Relaxed structures: EuIn2Si2

A uniaxial stress strained EuIn2Si2 along [001]. Positive strain is tensile. Indices refer to the conventional cell of the ordered crystal (P4mm). The atoms and the rest of the lattice relaxed, so that the only stress is the imposed one.

EuIn2Si2 (P4mm), -2.4% uniaxial strain along [001], spin-polarized, relaxed in PBEsol (VASP):
{"group": "P4mm", "cell": {"a": 4.403, "c": 6.948}, "sites": [["Eu", "1b", 0.5, 0.5, 0.4182], ["In", "2c", 0, 0.5, 0.0613], ["Si", "1a", 0, 0, 0.3312], ["Si", "1b", 0.5, 0.5, 0.8439]]}

EuIn2Si2 (P4mm), -1.2% uniaxial strain along [001], spin-polarized, relaxed in PBEsol (VASP):
{"group": "P4mm", "cell": {"a": 4.391, "c": 7.034}, "sites": [["Eu", "1b", 0.5, 0.5, 0.4196], ["In", "2c", 0, 0.5, 0.0616], ["Si", "1a", 0, 0, 0.3286], ["Si", "1b", 0.5, 0.5, 0.8444]]}

EuIn2Si2 (P4mm), +1.2% uniaxial strain along [001], spin-polarized, relaxed in PBEsol (VASP):
{"group": "P4mm", "cell": {"a": 4.365, "c": 7.205}, "sites": [["Eu", "1b", 0.5, 0.5, 0.4214], ["In", "2c", 0, 0.5, 0.0623], ["Si", "1a", 0, 0, 0.3249], ["Si", "1b", 0.5, 0.5, 0.8449]]}

EuIn2Si2 (P4mm), +2.4% uniaxial strain along [001], spin-polarized, relaxed in PBEsol (VASP):
{"group": "P4mm", "cell": {"a": 4.359, "c": 7.29}, "sites": [["Eu", "1b", 0.5, 0.5, 0.4223], ["In", "2c", 0, 0.5, 0.0626], ["Si", "1a", 0, 0, 0.3223], ["Si", "1b", 0.5, 0.5, 0.846]]}

EuIn2Si2 (P4mm), +2.4% uniaxial strain along [001], other dimensions held, spin-polarized, relaxed in PBEsol (VASP):
{"group": "P4mm", "cell": {"a": 4.378, "c": 7.29}, "sites": [["Eu", "1b", 0.5, 0.5, 0.4221], ["In", "2c", 0, 0.5, 0.0626], ["Si", "1a", 0, 0, 0.3218], ["Si", "1b", 0.5, 0.5, 0.8467]]}
